Relaxed structures from a DFT study of a free-standing (111) film of 5 cation layers cut from monoclinic (P21/c) ZrO2; with 2 × (O replaced by 2 F) on each face per 49 Å² cell

They can include metastable forms, forms that only their symmetry keeps from distorting, and reference structures, such as a clean host or a free molecule. Many lattices were held, and may come from another functional. Learned potentials proposed many of the starting structures, and made any amorphous part.

A film (8 F, 36 O and 20 Zr atoms), relaxed in r2SCAN+rVV10:
64
Lattice="7.3283 0 0 -3.1496 6.743 0 0 0 28.8" pbc="T T F"
F 3.961 4.493 6.994
F -0.604 3.413 7.258
F -1.127 6.2 7.509
O 1.601 5.462 7.92
F -0.253 0.878 8.009
O 3.536 1.957 8.18
Zr 5.056 0.57 8.694
Zr 1.768 1.109 8.701
Zr 3.254 4.187 8.74
Zr -0.156 4.597 8.703
O 1.331 3.128 9.173
O 5.223 4.363 9.438
O 0.075 6.653 9.698
O 2.975 5.916 9.95
O 5.618 1.658 10.326
O 1.115 0.953 10.641
O 3.316 3.238 10.814
O -0.087 4.366 10.983
Zr 5.284 3.423 11.355
Zr 1.417 2.955 11.493
Zr 6.559 0.215 11.641
Zr -0.479 6.469 11.752
O -2.388 5.513 12.102
O 1.491 6.625 12.291
O -0.474 2.21 12.481
O 2.331 1.463 12.803
O 1.912 4.002 13.173
O 4.698 3.258 13.449
O -0.397 5.537 13.69
O 3.479 6.697 13.878
Zr -2.344 5.233 14.322
Zr 1.573 5.716 14.275
Zr 6.255 2.061 14.525
Zr 2.843 2.543 14.478
O 4.349 1.079 14.922
O 0.897 2.239 15.11
O 3.13 4.519 15.351
O -1.413 3.774 15.627
O -1.831 6.313 15.997
O 0.973 5.567 16.319
O 6.337 1.151 16.509
O 2.887 2.264 16.698
Zr 0.978 1.307 17.048
Zr 4.418 0.819 17.159
Zr -0.917 4.822 17.307
Zr 2.544 4.353 17.445
O 0.586 3.41 17.817
O 4.512 4.538 17.986
O 2.534 0.08 18.159
O 2.209 6.118 18.474
O 4.853 1.86 18.85
O 0.425 1.123 19.103
O 2.605 3.413 19.362
O -0.832 4.648 19.627
Zr 5.922 0.463 20.106
Zr 0.655 3.179 20.097
Zr 4.573 3.589 20.06
Zr -1.268 6.667 20.1
O 4.293 5.819 20.62
F 3.903 0.155 20.791
O 6.227 2.314 20.88
F 1.626 1.577 21.291
F 1.103 4.363 21.542
F 3.867 3.282 21.806

A film (8 F, 36 O and 20 Zr atoms), relaxed in r2SCAN+rVV10:
64
Lattice="7.3283 0 0 -3.1496 6.743 0 0 0 28.8" pbc="T T F"
F 3.867 4.679 7.003
F -0.399 3.745 7.063
F -1.159 6.245 7.49
F 1.548 5.628 7.721
O -0.279 1.125 8.039
O 3.554 2.038 8.184
Zr 5.221 0.756 8.635
Zr 1.651 1.175 8.627
Zr 3.335 4.13 8.749
Zr -0.198 4.681 8.716
O 1.369 3.286 9.153
O 5.277 4.235 9.383
O 0.026 6.616 9.646
O 2.932 5.919 9.844
O 5.548 1.655 10.386
O 1.093 1.015 10.608
O 3.337 3.309 10.852
O -0.109 4.368 11.017
Zr 5.314 3.424 11.414
Zr 1.433 2.98 11.472
Zr 6.542 0.196 11.603
Zr -0.474 6.495 11.691
O -2.385 5.527 12.048
O 1.496 6.585 12.262
O -0.478 2.189 12.482
O 2.361 1.483 12.764
O 1.884 3.99 13.188
O 4.704 3.273 13.455
O -0.412 5.567 13.674
O 3.474 6.683 13.853
Zr -2.336 5.249 14.314
Zr 1.563 5.713 14.26
Zr 6.259 2.052 14.523
Zr 2.838 2.541 14.469
O 4.353 1.08 14.907
O 0.903 2.208 15.099
O 3.129 4.513 15.345
O -1.394 3.776 15.613
O -1.84 6.304 16
O 0.971 5.566 16.309
O 6.338 1.147 16.503
O 2.888 2.255 16.69
Zr 0.982 1.301 17.047
Zr 4.42 0.812 17.149
Zr -0.915 4.814 17.3
Zr 2.547 4.348 17.433
O 0.59 3.402 17.806
O 4.515 4.524 17.978
O 2.536 0.074 18.154
O 2.214 6.112 18.464
O 4.852 1.85 18.844
O 0.427 1.117 19.098
O 2.605 3.407 19.355
O -0.828 4.639 19.619
Zr 5.923 0.456 20.099
Zr 0.658 3.172 20.091
Zr 4.575 3.581 20.052
Zr -1.266 6.658 20.094
O 4.295 5.809 20.611
F 3.906 0.142 20.786
O 6.228 2.305 20.873
F 1.63 1.568 21.285
F 1.101 4.35 21.542
F 3.868 3.274 21.797

A film (8 F, 36 O and 20 Zr atoms), relaxed in r2SCAN+rVV10:
64
Lattice="7.3283 0 0 -3.1496 6.743 0 0 0 29.2" pbc="T T F"
F 3.958 4.497 7.02
F -0.609 3.412 7.294
F -1.127 6.203 7.536
O 1.6 5.466 7.948
F -0.253 0.882 8.033
O 3.535 1.961 8.207
Zr 5.056 0.574 8.719
Zr 1.768 1.114 8.727
Zr -0.156 4.601 8.733
Zr 3.254 4.191 8.768
O 1.333 3.132 9.201
O 5.223 4.365 9.467
O 0.074 6.658 9.725
O 2.979 5.922 9.974
O 5.615 1.661 10.354
O 1.115 0.959 10.67
O 3.315 3.247 10.845
O -0.086 4.369 11.013
Zr 5.284 3.426 11.385
Zr 1.419 2.958 11.527
Zr 6.561 0.219 11.665
Zr -0.481 6.476 11.781
O -2.386 5.515 12.128
O 1.493 6.621 12.315
O -0.477 2.211 12.511
O 2.336 1.469 12.832
O 1.906 4 13.212
O 4.693 3.26 13.481
O -0.399 5.554 13.722
O 3.479 6.695 13.9
Zr -2.346 5.231 14.345
Zr 1.575 5.723 14.296
Zr 2.844 2.541 14.523
Zr 6.253 2.054 14.555
O 4.352 1.078 14.953
O 0.9 2.214 15.142
O 3.121 4.527 15.391
O -1.383 3.778 15.638
O -1.854 6.302 16.028
O 0.973 5.569 16.353
O 6.334 1.146 16.548
O 2.892 2.265 16.732
Zr 0.971 1.317 17.092
Zr 4.428 0.816 17.223
Zr -0.868 4.853 17.292
Zr 2.519 4.369 17.481
O 0.626 3.394 17.825
O 4.535 4.441 17.958
O 2.485 0.116 18.162
O 2.189 6.073 18.561
O 4.823 1.834 18.884
O 0.377 1.155 19.19
O 2.627 3.428 19.477
O -0.773 4.692 19.518
Zr 4.631 3.657 19.887
Zr 0.625 3.207 20.124
Zr -1.307 6.693 20.113
Zr 5.881 0.473 20.298
O 4.359 5.667 20.563
F 3.767 0.226 20.752
O 6.097 2.53 20.873
F 1.541 1.6 21.352
F 1.065 4.383 21.572
F 5.866 0.167 22.18
